Relaxed structures: amorphous SiO2/HfO2 with an oxide layer of 75% Bi and 25% Th

Each slab has the added oxide between SiO2 below and HfO2 above. Learned potentials melted, quenched and relaxed it. DFT then relaxed only its middle, for up to 12 steps.

A slab (Bi6Hf24O109Si24Th2), relaxed in r2SCAN:
165
Lattice="10.5 0 0 0 10.5 0 0 0 30" pbc="T T F"
O 8.393 4.509 5.296
O 8.244 7.063 5.286
O 7.973 9.884 5.371
O 0.347 5.81 5.507
O 7.394 2.097 5.638
O 5.726 4.216 5.771
O 3.001 4.612 5.8
Si 9.213 5.822 5.822
O 9.852 1.128 5.974
Si 8.248 0.815 6.147
Si 7.237 3.66 6.075
Si 8.273 8.459 6.128
O 0.649 3.451 6.218
Si 1.443 4.853 6.311
O 4.195 2.248 6.407
Si 4.308 3.884 6.494
O 9.821 8.393 6.564
Si 0.405 1.994 6.854
O 1.873 1.411 7.105
O 9.158 5.789 7.449
O 1.326 9.439 7.374
Si 3.43 1.327 7.495
O 7.431 8.527 7.543
O 3.8 10.243 7.599
O 7.784 0.582 7.701
O 7.485 3.846 7.688
O 1.698 5.361 7.841
Si 0.031 8.687 7.967
O 4.382 4.26 8.098
O 10.147 2.132 8.25
O 3.086 7.684 8.162
Si 2.68 9.255 8.222
Si 8.338 4.94 8.546
Si 7.905 9.722 8.581
Si 1.965 6.646 8.78
O 0.535 7.417 8.837
O 9.495 9.501 8.911
O 3.798 1.893 8.967
Si 3.928 3.426 9.385
O 7.44 5.991 9.404
O 9.101 4.061 9.633
Si 9.777 2.605 9.785
O 2.558 9.529 9.817
O 6.902 9.739 9.818
O 2.418 3.672 9.91
O 2.426 6.25 10.259
O 8.94 1.432 10.524
O 4.851 3.603 10.694
O 1.759 1.168 10.771
O 0.279 3.11 11.025
Si 7.622 6.321 10.987
Si 1.834 2.712 11.083
Si 1.99 10.135 11.213
O 9.132 6.672 11.388
O 6.766 7.646 11.431
Si 6.773 9.272 11.351
O 0.704 9.344 11.692
O 7.057 4.992 11.787
Si 2.69 6.505 11.825
O 3.53 7.851 12.026
O 5.407 9.714 12.047
Si 8.583 1.128 12.102
Si 4.218 3.877 12.166
O 7.946 10.085 12.152
O 2.811 3.025 12.376
O 3.806 5.418 12.351
O 7.544 2.354 12.487
O 3.001 10.266 12.528
O 1.361 6.356 12.707
Bi 9.938 5.295 12.818
Si 4.113 9.129 12.828
Si 7.001 3.821 12.956
O 9.771 1.008 13.173
O 5.375 3.59 13.257
Th 10.387 8.928 13.762
O 7.777 4.489 14.185
O 9.437 6.81 14.238
O 4.537 8.7 14.345
Bi 5.748 6.722 14.353
O 1.717 8.333 14.727
O 0.062 4.327 14.948
O 1.28 0.797 14.991
Bi 2.13 4.696 15.085
Bi 9.81 1.413 15.428
O 9.362 9.893 15.45
O 4.12 6.249 15.464
Bi 3.16 1.226 15.707
Hf 2.941 7.85 16.136
Th 8.988 5.447 16.19
O 6.847 6.656 16.159
O 2.208 3.121 16.47
O 1.652 6.187 16.489
O 2.983 9.834 16.639
O 7.721 3.776 16.848
O 7.912 1.138 17.7
O 0.174 1.205 17.735
O 9.8 7.196 17.894
O 4.456 7.656 17.856
O 5.266 1.31 17.96
O 5.246 4.37 18.046
O 10.45 4.453 18.02
Hf 5.998 6.279 17.996
Bi 6.595 9.842 18.046
O 2.714 1.301 18.05
O 1.921 8.138 18.051
Hf 6.668 2.774 18.181
Hf 1.587 10.132 18.216
Hf 1.515 2.975 18.457
Hf 1.083 6.344 18.548
O 2.443 4.807 18.715
O 6.967 7.83 18.717
O 7.844 5.545 18.861
Hf 9.265 1.067 19.232
O 8.349 9.737 19.454
Hf 4.139 1.089 19.634
O 8.053 2.709 19.642
Hf 8.726 7.607 19.585
Hf 9.242 4.338 19.692
Hf 4.103 4.381 19.748
Hf 3.794 8.072 19.762
O 2.87 9.919 19.768
O 0.305 10.243 19.846
O 0.166 2.679 19.993
O 2.876 2.706 20.014
O 5.039 6.28 19.991
O 5.375 9.825 19.984
O 5.444 2.77 20.085
O 10.286 6.053 20.202
O 2.189 6.964 20.339
O 7.606 7.074 21.244
O 9.862 8.179 21.382
O 9.411 4.081 21.675
O 4.244 4.508 21.727
O 6.875 1.127 21.836
O 6.772 4.574 21.846
Hf 0.169 10.039 21.801
O 4.261 1.129 21.887
O 9.582 1.231 21.864
O 4.311 7.979 21.851
O 1.49 4.601 22.07
Hf 0.82 6.598 22.052
Hf 5.752 2.855 22.222
Hf 0.419 2.799 22.329
Hf 5.858 6.389 22.253
O 1.562 0.942 22.394
O 1.583 8.546 22.6
Hf 5.659 10.068 22.565
Hf 8.433 7.81 22.924
O 6.457 8.337 23.054
Hf 8.344 4.502 23.248
O 9.736 6.234 23.26
Hf 8.212 1.189 23.401
Hf 3.038 4.604 23.372
O 9.172 9.71 23.363
Hf 3.137 1.325 23.533
Hf 3.278 7.951 23.509
O 7.106 2.941 23.731
O 7.306 6.176 23.75
O 4.385 2.925 23.763
O 4.463 6.217 23.771
O 2.008 6.36 23.814
O 1.907 2.934 23.935
O 9.581 2.858 23.882
O 3.839 9.906 23.958
O 6.595 0.245 24.14

A slab (Bi6Hf24O109Si24Th2), relaxed in r2SCAN:
165
Lattice="10.5 0 0 0 10.5 0 0 0 30" pbc="T T F"
O 4.413 2.258 5.388
O 3.94 5.146 5.438
O 2.058 3.404 5.577
O 4.41 7.723 5.692
O 2.868 0.084 5.848
O 1.858 6.798 5.847
O 5.436 10.142 5.779
Si 3.628 3.621 5.922
O 9.622 7.086 5.896
Si 4.308 0.776 6.136
O 0.536 1.276 6.085
O 7.02 7.79 6.054
Si 3.434 6.524 6.174
Si 5.616 8.594 6.343
O 0.703 9.109 6.266
O 10.113 3.799 6.417
Si 0.883 2.815 6.506
O 7.891 5.193 6.527
Si 0.564 7.515 6.524
Si 8.194 6.815 6.647
Si 1.424 10.497 6.585
O 8.135 2.381 7.238
Si 8.693 3.921 7.191
O 3.928 3.719 7.511
O 4.317 1.161 7.728
O 3.536 6.479 7.784
O 1.507 2.741 8.022
O 5.439 8.671 7.96
O 0.491 7.145 8.12
O 1.609 0.13 8.207
O 8.406 7.182 8.228
O 6.822 0.281 8.256
Si 7.302 1.797 8.522
Si 4.563 2.6 8.465
O 6.127 2.892 8.563
O 8.848 4.271 8.751
Si 1.221 1.483 9.009
Si 6.03 9.64 9.11
Si 9.74 7.282 9.166
Si 3.986 6.309 9.339
O 10.229 1.799 9.409
O 5.486 5.629 9.506
Si 9.226 2.994 9.807
O 9.678 8.739 9.915
O 4.74 10.422 9.894
O 7.937 2.04 9.98
O 4.062 2.491 9.965
O 2.987 5.329 10.171
O 4.141 7.695 10.223
O 2.1 1.106 10.38
O 9.765 6.216 10.377
O 6.583 8.79 10.352
Si 3.76 1.027 10.597
Si 5.988 5.361 11.045
O 9.784 3.713 11.118
O 7.494 4.807 11.109
Si 5.357 8.11 11.247
Si 9.057 5.17 11.389
Si 10.029 9.163 11.469
Si 3.278 4.77 11.717
O 1.002 8.537 11.726
O 9.863 0.273 11.782
O 4.898 4.445 11.808
O 6.008 6.769 11.866
O 2.377 3.528 12.108
O 4.101 0.994 12.164
O 4.904 9.011 12.509
O 8.996 8.59 12.639
O 3.004 6.048 12.7
Bi 1.023 2.059 12.804
O 6.647 0.492 12.879
O 9.364 5.547 12.906
Si 5.108 0.048 13.054
Bi 1.071 6.932 13.089
O 1.791 0.204 13.511
Bi 8.578 10.461 13.62
O 4.612 0.142 14.609
O 9.8 2.808 14.574
Bi 8.732 4.724 14.78
O 1.946 2.391 14.895
O 1.812 8.081 15.062
O 4.048 4.311 15.239
Bi 4.545 6.392 15.172
O 10.325 5.976 15.26
O 6.637 6.612 15.257
Th 2.313 10.412 15.481
O 0.085 0.325 15.771
Si 3.066 3.187 15.783
O 7.074 10.137 15.8
Hf 5.621 0.867 16.418
O 3.928 1.957 16.37
Hf 0.06 2.401 16.416
Hf 0.555 7.348 16.426
O 9.435 8.473 16.553
O 1.941 3.779 16.802
O 9.429 4.087 16.886
Th 7.019 8.178 16.869
O 4.892 7.111 17.272
O 9.14 1.425 17.561
O 4.895 9.991 17.584
O 1.275 1.115 17.743
O 1.345 8.864 17.714
Hf 10.084 10.048 17.782
O 6.39 1.928 17.886
O 1.102 6.265 18.096
O 8.215 6.569 18.227
O 4.282 4.784 18.3
O 8.177 9.624 18.593
Hf 2.244 4.551 18.663
Hf 9.198 4.706 18.763
O 0.449 3.549 19.106
Hf 8.029 1.362 19.271
Hf 4.746 6.647 19.265
O 7.969 3.361 19.411
O 6.16 8.207 19.461
O 3.403 8.286 19.531
Hf 1.398 1.709 19.634
Bi 5.319 3.356 19.561
Hf 1.459 7.65 19.581
Hf 4.696 9.845 19.561
O 2.965 3.003 19.672
O 10.213 8.63 19.665
Hf 8.404 7.803 19.793
O 9.985 0.806 19.974
O 2.969 0.382 20.084
O 6.315 0.507 20.127
O 6.192 5.506 20.101
O 2.795 5.947 20.084
O 9.822 6.062 20.161
O 1.167 1.865 21.738
O 4.668 1.863 21.735
O 8.169 1.863 21.736
O 1.167 7.116 21.745
O 4.667 7.114 21.74
O 8.172 7.112 21.743
O 1.17 4.59 21.938
O 4.668 4.589 21.936
O 8.171 4.587 21.936
O 1.17 9.838 21.935
O 4.67 9.837 21.932
O 8.174 9.836 21.935
Hf 2.92 0.452 22.221
Hf 6.422 0.45 22.22
Hf 9.921 0.452 22.222
Hf 2.919 5.704 22.228
Hf 6.421 5.701 22.227
Hf 9.92 5.703 22.229
Hf 1.169 3.116 23.324
Hf 4.669 3.114 23.321
Hf 8.17 3.114 23.322
Hf 1.17 8.368 23.328
Hf 4.67 8.366 23.324
Hf 8.172 8.366 23.326
O 2.922 1.821 23.691
O 6.42 1.821 23.689
O 9.917 1.82 23.694
O 6.42 4.262 23.749
O 2.925 7.072 23.7
O 6.417 7.073 23.695
O 9.918 7.07 23.704
O 2.919 9.514 23.748
O 6.422 9.514 23.747
O 2.918 4.262 23.751
O 9.92 4.261 23.752
O 9.922 9.512 23.751

A slab (Bi6Hf24O109Si24Th2), relaxed in r2SCAN:
165
Lattice="10.5 0 0 0 10.5 0 0 0 30" pbc="T T F"
O 0.461 9.756 5.266
O 0.655 1.933 5.371
O 9.621 7.134 5.461
O 3.019 0.403 5.698
O 9.746 4.379 5.765
Si 1.363 0.512 5.875
O 8.379 9.39 5.949
Si 9.87 8.713 5.959
Si 10.28 2.947 6.356
Si 9.252 5.818 6.409
O 5.738 10.232 6.378
O 7.651 5.815 6.814
O 3.642 8.702 6.816
Si 4.124 10.233 6.756
O 8.962 2.128 6.894
O 4.944 6.432 6.892
Si 7.14 9.61 7.006
O 2.16 6.698 7.355
O 0.056 8.493 7.412
O 1.25 0.537 7.491
Si 3.674 7.267 7.527
Si 6.43 6.566 7.607
O 0.745 3.134 7.671
O 6.796 8.162 7.67
O 10.139 5.967 7.765
Si 0.728 7.141 8.008
O 7.773 0.113 8.12
O 4.055 0.388 8.249
Si 8.644 1.46 8.346
Si 0.999 1.764 8.528
O 6.143 5.999 9.128
O 3.961 7.389 9.122
O 10.044 1.406 9.162
O 7.614 2.288 9.319
O 2.237 1.828 9.503
Si 3.142 0.461 9.621
O 0.891 7.387 9.592
O 2.226 9.637 9.682
Si 5.173 6.83 10.124
Si 1.105 8.75 10.448
O 10.217 9.607 10.479
Si 7.203 1.815 10.822
O 5.828 8.173 10.778
O 6.313 0.425 10.883
O 3.71 0.68 11.123
O 4.927 5.619 11.199
O 8.609 1.288 11.515
O 6.432 3.117 11.497
O 3.821 3.271 11.526
Si 6.423 9.448 11.628
Si 9.317 10.298 11.652
Si 5.153 4.122 11.867
O 1.623 8.309 11.918
O 8.043 9.267 11.883
Si 3.311 1.878 12.203
O 1.714 1.892 12.531
O 10.258 10.293 12.944
O 5.688 9.442 13.061
Bi 1.425 6.551 13.27
O 5.138 4.417 13.469
O 4.009 1.531 13.624
O 9.104 6.808 13.828
Bi 1.897 9.984 13.781
O 10.073 4.37 13.903
O 3.487 6.49 13.879
O 2.485 4.188 14.178
Bi 0.917 2.784 14.411
Si 3.889 4.963 14.388
Bi 5.696 0.629 14.62
Bi 9.264 8.814 14.585
O 1.152 8.145 14.656
Si 9.45 5.559 14.825
Bi 5.453 7.851 14.992
O 0.689 0.323 15.283
O 4.258 9.644 15.301
O 7.194 9.069 15.418
O 8.106 5.107 15.605
O 4.356 4.955 15.921
O 0.087 6.098 15.854
O 7.476 2.738 16.533
O 5.762 0.785 16.932
O 9.593 8.682 16.891
Si 7.939 4.235 16.972
O 0.553 2.205 17.108
O 5.647 8.057 17.138
Hf 0.033 0.177 17.218
Hf 0.906 7.423 17.225
O 8.351 0.386 17.313
O 2.825 7.056 17.266
O 1.628 9.385 17.407
Si 7.119 1.486 17.555
Hf 7.464 8.879 17.619
O 9.399 4.173 17.709
Hf 3.505 5.123 17.716
O 1.452 4.721 17.848
O 6.877 5.001 17.886
Th 3.981 9.544 17.89
Si 0.362 3.517 18.019
O 3.868 3.419 18.632
O 7.149 2.116 19.031
O 6.485 9.816 19.018
O 4.625 6.159 19.054
O 0.105 0.231 19.191
O 0.381 7.224 19.173
O 7.647 7.583 19.209
O 3.742 0.674 19.364
O 0.387 3.135 19.623
Hf 6.709 5.813 19.677
O 3.6 8.614 19.963
O 8.27 4.694 20.402
Hf 3.888 3.213 20.561
O 5.659 4.365 20.681
O 2.702 4.944 20.65
Th 0.233 5.366 20.724
Hf 3.758 6.766 20.748
Hf 0.359 1.335 20.758
Hf 7.237 2.942 20.828
Hf 0.156 8.662 20.782
Hf 7.065 8.974 20.829
O 8.971 9.683 20.958
Hf 3.656 10.371 21.127
O 1.539 10.069 21.216
O 2.271 1.995 21.338
O 5.747 7.147 21.266
O 5.406 2.013 21.381
O 9.039 2.025 21.386
O 9.41 7.055 21.398
O 1.79 7.188 21.401
O 5.533 9.921 21.515
O 0.293 3.346 23.003
O 3.79 3.348 23
O 7.291 3.349 23.001
O 0.295 8.599 22.997
O 3.793 8.598 22.998
O 7.295 8.6 22.997
O 0.292 0.82 23.197
O 3.792 0.821 23.193
O 7.294 0.823 23.195
O 0.289 6.071 23.197
O 3.793 6.071 23.196
O 7.29 6.071 23.195
Hf 2.042 1.935 23.485
Hf 5.543 1.936 23.482
Hf 9.044 1.936 23.486
Hf 2.041 7.185 23.481
Hf 5.542 7.186 23.482
Hf 9.04 7.185 23.483
Hf 0.291 4.599 24.587
Hf 3.791 4.598 24.585
Hf 7.289 4.599 24.585
Hf 0.292 9.847 24.584
Hf 3.792 9.849 24.583
Hf 7.293 9.85 24.583
O 2.043 0.494 25.01
O 5.541 0.495 25.007
O 9.041 0.496 25.012
O 2.042 3.303 24.957
O 5.541 3.303 24.955
O 9.043 3.304 24.958
O 2.041 5.744 25.008
O 5.541 5.745 25.01
O 9.038 5.745 25.011
O 2.041 8.553 24.952
O 5.544 8.555 24.953
O 9.042 8.554 24.954

A slab (Bi6Hf24O109Si24Th2), relaxed in r2SCAN:
165
Lattice="10.5 0 0 0 10.5 0 0 0 30" pbc="T T F"
O 3.448 8.718 5.418
O 6.03 9.548 5.548
O 0.634 7.739 5.573
O 8.596 8.468 5.906
O 4.009 0.845 6.014
Si 2.166 7.961 6.144
Si 4.506 9.771 6.129
O 7.993 0.663 6.179
O 9.42 3.087 6.298
Si 7.485 9.611 6.32
O 9.349 5.873 6.389
O 2.666 6.396 6.37
O 3.148 3.468 6.481
Si 9.773 7.464 6.462
O 10.472 0.589 6.564
Si 9.185 1.55 6.857
Si 3.411 1.947 7.077
Si 9.834 4.478 7.103
Si 2.521 4.906 7.078
O 0.948 4.583 7.252
O 1.863 9.152 7.258
Si 1.078 0.036 7.619
O 2.069 1.305 7.735
O 4.611 9.432 7.727
O 7.209 9.273 7.883
O 10.144 7.732 8.039
O 4.399 2.02 8.374
O 3.348 5.159 8.435
O 8.902 1.745 8.457
O 9.188 4.302 8.591
Si 5.838 8.989 8.681
O 0.243 10.16 8.959
O 5.655 7.423 9.07
Si 10.137 8.66 9.373
Si 9.131 2.956 9.484
Si 4.074 2.137 9.995
Si 3.014 4.959 10.005
O 8.673 8.883 9.972
O 6.258 9.858 10.077
O 3.033 3.365 10.304
O 3.232 0.833 10.427
O 10.395 2.492 10.377
O 7.021 5.877 10.416
O 7.958 3.365 10.496
O 1.561 5.436 10.541
Si 5.588 6.623 10.497
O 0.326 7.7 10.488
O 4.312 5.626 10.674
Si 7.736 9.837 10.855
O 5.327 2.445 11.013
O 8.598 0.689 11.168
Si 7.885 4.81 11.235
Si 0.355 6.284 11.277
O 0.744 0.252 11.445
O 9.43 5.425 11.368
Si 10.058 1.363 11.538
Si 2.353 0.154 11.631
O 2.813 9.125 11.691
O 5.496 7.532 11.802
O 7.519 9.144 12.3
O 6.869 4.322 12.445
Si 5.779 3.043 12.491
O 0.839 6.542 12.797
O 2.726 0.971 13.022
O 10.121 2.116 12.954
Bi 4.42 8.786 13.003
Bi 2.233 3.011 13.123
O 6.611 1.94 13.369
O 4.447 3.415 13.388
O 8.571 7.005 13.744
Si 7.908 8.465 13.717
O 3.184 7.367 13.887
Si 1.613 7.088 14.108
Bi 8.316 2.533 14.475
O 8.914 9.54 14.464
O 0.933 8.465 14.686
O 6.578 8.502 14.659
O 1.827 2.987 15.182
O 1.494 5.903 15.21
O 7.169 4.181 15.333
Si 10.17 9.203 15.465
Bi 8.205 6.073 15.785
Bi 5.266 3.096 15.876
O 0.118 0.123 16.098
Bi 2.82 10.097 16.131
O 7.382 1.369 16.182
Hf 1.579 4.417 16.427
Th 6.422 9.889 16.399
O 4.494 0.903 16.532
O 9.801 4.803 16.493
O 9.637 8.101 16.544
O 3.704 4.565 16.644
O 4.32 8.631 16.609
Th 9.502 1.159 18.071
O 0.583 3.288 18.135
O 8.046 9.701 18.062
O 2.849 10.142 18.247
O 5.586 2.992 18.267
O 8.355 3.088 18.315
O 8.263 6.394 18.306
O 3.003 6.429 18.381
O 5.526 6.44 18.415
O 3.085 2.881 18.466
O 0.325 6.433 18.477
Hf 4.248 8.076 18.64
O 0.197 9.773 18.553
O 5.479 9.948 18.559
Hf 4.195 4.735 18.726
Hf 9.531 4.728 18.664
Hf 9.54 8.081 18.656
Hf 4.229 1.245 18.816
O 8.008 1.117 19.889
Hf 1.649 2.947 19.945
Hf 6.97 2.959 19.866
Hf 6.904 6.411 19.93
Hf 1.664 6.475 19.965
Hf 6.944 9.883 19.957
Hf 1.587 9.966 19.971
O 8.077 8.172 20.136
O 2.797 8.277 20.063
O 0.281 1.298 20.209
O 2.793 4.703 20.19
O 8.053 4.706 20.182
O 2.816 1.145 20.264
O 5.53 4.656 20.342
O 5.529 1.287 20.376
O 0.258 4.628 20.371
O 0.283 8.139 20.423
O 5.518 8.152 20.362
O 1.415 2.947 22.05
O 1.418 6.435 22.045
O 6.667 6.439 22.048
O 1.417 9.938 22.049
O 6.665 2.937 22.051
O 6.668 9.933 22.05
O 4.14 2.937 22.244
O 9.388 2.942 22.241
O 4.142 6.436 22.241
O 9.391 6.439 22.238
O 4.141 9.936 22.241
O 9.393 9.942 22.243
Hf 0.006 1.192 22.534
Hf 5.256 1.186 22.534
Hf 0.008 4.69 22.531
Hf 5.257 4.688 22.533
Hf 0.009 8.188 22.529
Hf 5.26 8.186 22.534
Hf 2.671 2.938 23.632
Hf 7.922 2.939 23.634
Hf 2.672 6.436 23.629
Hf 7.925 6.437 23.631
Hf 2.673 9.935 23.631
Hf 7.923 9.937 23.633
O 1.379 1.194 24.003
O 6.628 1.187 24.004
O 1.38 4.694 24.007
O 6.631 4.691 24.004
O 1.381 8.188 24.001
O 6.632 8.188 24.007
O 3.819 1.185 24.056
O 9.069 1.19 24.059
O 3.822 4.687 24.057
O 9.072 4.689 24.057
O 3.821 8.186 24.058
O 9.073 8.187 24.053

A slab (Bi6Hf24O109Si24Th2), relaxed in r2SCAN:
165
Lattice="10.5 0 0 0 10.5 0 0 0 30" pbc="T T F"
O 0.962 0.732 5.439
O 6.463 9.793 5.386
O 8.982 10.395 5.446
O 8.366 7.775 5.623
O 3.79 0.089 5.667
O 9.45 2.54 5.687
O 7.145 3.904 5.766
Si 9.97 1.032 6.047
O 9.337 5.275 5.996
Si 7.912 9.303 5.964
O 4.889 5.607 6.069
O 4.597 8.189 6.114
Si 5.062 9.721 6.223
Si 2.286 0.317 6.303
O 4.737 3.018 6.309
Si 8.681 3.822 6.334
Si 5.747 4.28 6.501
Si 9.066 6.73 6.678
Si 4.341 6.861 6.974
O 0.046 7.358 7.008
O 1.889 9.407 7.015
O 2.49 1.681 7.177
O 2.732 6.909 7.32
Si 3.699 2.698 7.499
Si 1.471 7.931 7.572
O 7.829 9.237 7.598
O 9.979 0.842 7.662
O 5.452 10.163 7.763
O 8.011 6.479 7.938
O 8.748 3.639 7.954
O 3.157 4.156 8.04
O 6.177 4.528 8.052
O 5.326 6.929 8.284
O 4.516 2.015 8.718
O 0.675 4.201 8.678
Si 6.609 5.971 8.659
Si 6.807 9.943 8.653
O 7.633 0.793 9.101
Si 9.295 0.833 9.129
O 1.19 8.184 9.164
Si 9.691 3.778 9.272
Si 2.18 4.266 9.321
O 9.769 9.98 9.847
O 9.722 2.229 9.861
O 6.367 9.089 9.924
Si 3.684 1.704 10.127
O 2.821 0.368 10.235
O 2.699 5.541 10.175
O 7.001 5.775 10.189
O 2.493 2.928 10.29
O 9.453 7.353 10.31
Si -0.001 8.571 10.257
O 9.183 4.801 10.364
Bi 6.344 3.281 10.892
O 4.756 7.187 10.892
Si 8.412 6.322 11.059
O 4.743 1.855 11.334
Si 3.896 5.864 11.283
Si 6.013 8.219 11.277
O 4.804 4.58 11.558
O 0.744 8.853 11.65
Bi 2.834 9.175 11.555
O 7.37 7.541 11.739
O 5.307 9.203 12.348
O 7.426 2.772 12.609
O 8.79 5.785 12.552
O 3.024 6.32 12.584
O 10.138 2.164 12.924
Th 1.754 2.426 12.969
O 2.593 0.122 13.127
O 0.723 5.061 13.249
Si 8.69 2.574 13.609
Bi 6.148 0.239 13.705
Si 9.666 5.367 13.809
Si 2.198 5.613 13.794
O 2.831 4.113 14.069
O 9.037 3.963 14.395
O 8.256 1.339 14.58
Si 2.919 0.174 14.795
O 6.873 9.287 14.939
O 4.47 0.579 14.97
O 1.973 1.53 14.982
O 9.78 6.36 15.032
O 2.222 6.574 15.051
Bi 9.848 0.102 15.489
O 2.453 9.379 15.612
Bi 2.68 3.838 16.522
O 7.481 6.668 16.717
Hf 2.782 7.637 16.692
Hf 6.891 8.525 16.719
O 10.065 1.685 16.755
O 8.991 9.193 16.846
O 0.854 4.546 16.995
O 3.764 5.66 16.979
O 4.778 8.324 17.062
Th 9.498 5.834 17.18
O 0.928 7.728 17.65
O 6.542 9.761 18.413
O 0.922 0.168 18.599
O 8.871 3.637 18.62
Hf 9.984 1.871 18.715
O 3.192 3.817 18.743
Hf 10.106 9.046 18.723
O 3.276 7.343 18.827
O 3.705 0.039 18.888
O 8.889 0.251 18.889
Bi 4.755 2.033 18.898
Hf 4.526 5.542 18.881
O 8.974 7.325 18.874
O 5.92 4.145 19.209
Hf 4.838 8.828 19.184
O 5.923 6.936 19.266
O 1.015 2.209 20.046
Hf 2.172 0.179 20.192
O 6.359 1.786 20.206
Hf 7.643 3.618 20.21
O 0.981 5.5 20.177
Hf 7.446 0.075 20.278
Hf 7.592 7.331 20.342
O 0.942 8.87 20.34
Hf 2.047 3.852 20.402
Hf 2.005 7.207 20.39
O 3.504 1.99 20.708
O 3.57 5.498 20.744
O 6.208 8.998 20.739
O 8.812 1.99 20.758
O 8.313 5.463 20.78
O 3.444 8.937 20.819
O 8.811 8.993 20.758
O 2.337 0.224 22.428
O 7.59 0.23 22.414
O 2.338 3.713 22.435
O 7.59 3.725 22.414
O 2.34 7.212 22.428
O 7.592 7.223 22.412
O 4.86 0.226 22.612
O 10.115 0.226 22.624
O 4.862 3.724 22.617
O 10.115 3.724 22.627
O 4.864 7.222 22.608
O 10.118 7.226 22.619
Hf 3.743 1.974 22.914
Hf 8.999 1.976 22.906
Hf 3.745 5.472 22.913
Hf 9.001 5.476 22.902
Hf 3.747 8.972 22.905
Hf 9.002 8.976 22.903
Hf 1.083 0.222 24.015
Hf 6.331 0.226 23.997
Hf 1.081 3.721 24.019
Hf 6.334 3.726 23.999
Hf 1.082 7.221 24.013
Hf 6.333 7.225 23.994
O 2.374 1.966 24.392
O 5.182 1.975 24.433
O 7.621 1.979 24.371
O 10.43 1.973 24.443
O 2.373 5.47 24.387
O 5.183 5.479 24.433
O 7.622 5.479 24.366
O 10.43 5.476 24.439
O 2.374 8.967 24.376
O 5.182 8.976 24.427
O 7.621 8.976 24.364
O 10.431 8.973 24.44
